Relaxed point defects in SnZnIn2O6 (Ibca)

Each is one defect in a periodic cell, named by the atoms that it adds and removes. Nearby atoms may have rearranged, and its site needn't be the most stable one. Unless it was free, the lattice is the bulk crystal's, which may come from another functional.

One Zn vacancy (In16O48Sn8Zn7), relaxed in r2SCAN:
79
Lattice="0 -9.9569 0 0 -9.9569 9.9647 -9.9839 -19.9139 0" pbc="T T T"
In -7.433 -20.262 0.046
In -2.502 -14.652 0.009
In -9.927 -22.459 0.328
In -5.074 -17.442 0.355
O -6.234 -21.693 1.077
O -6.612 -18.638 1.071
O -1.507 -11.199 1.052
O -8.848 -26.501 1.186
O -8.42 -23.751 1.18
O -3.411 -16.327 1.162
O -3.835 -13.41 1.175
O -1.166 -8.401 1.208
O -8.812 -21.045 1.628
O -6.162 -16.016 1.599
O -1.18 -13.85 1.6
O -3.582 -9.377 2.02
Sn -2.445 -12.412 2.404
Zn -9.643 -24.893 2.492
Sn -7.471 -22.398 2.494
Sn -7.471 -17.43 2.489
Zn -4.707 -14.936 2.492
Zn -0.259 -9.957 2.492
Sn -2.445 -7.503 2.579
O -3.582 -10.538 2.963
O -8.812 -28.741 3.355
O -6.162 -23.813 3.384
O -1.18 -6.065 3.383
O -8.42 -26.035 3.803
O -8.848 -23.285 3.797
O -3.835 -16.462 3.808
O -3.411 -13.545 3.821
O -1.166 -11.514 3.776
O -6.612 -21.191 3.913
O -6.234 -18.136 3.907
O -1.507 -8.716 3.932
In -5.074 -22.387 4.628
In -9.927 -27.326 4.655
In -7.433 -29.524 4.937
In -7.505 -24.555 4.988
In -2.502 -15.22 4.974
In -2.433 -10.229 5.014
In -9.964 -32.328 5.332
In -5.002 -17.385 5.376
O -3.817 -21.474 6.037
O -8.396 -31.018 6.142
O -1.588 -13.727 6.095
O -8.814 -28.274 6.164
O -6.6 -26.046 6.17
O -6.137 -23.306 6.184
O -3.406 -18.717 6.197
O -1.146 -16.487 6.192
O -8.826 -33.714 6.597
O -6.138 -28.741 6.631
O -3.816 -16.043 6.621
O -1.161 -11.074 6.609
Sn -2.489 -12.462 7.447
Sn -7.489 -32.347 7.468
Zn -9.609 -29.871 7.474
Sn -7.489 -27.395 7.48
Zn -5.354 -24.893 7.474
Zn -4.68 -19.914 7.474
Sn -2.489 -17.41 7.501
Zn -0.308 -14.936 7.474
O -3.816 -23.785 8.327
O -6.138 -21.045 8.317
O -1.161 -18.798 8.339
O -8.826 -26.029 8.351
O -8.814 -31.469 8.784
O -8.396 -28.724 8.806
O -6.137 -26.48 8.764
O -6.6 -23.74 8.778
O -3.406 -21.112 8.751
O -1.146 -13.385 8.756
O -3.817 -18.354 8.911
O -1.588 -16.145 8.853
In -9.964 -37.372 9.616
In -5.002 -22.444 9.572
In -2.433 -19.643 9.934
In -7.505 -25.231 9.96
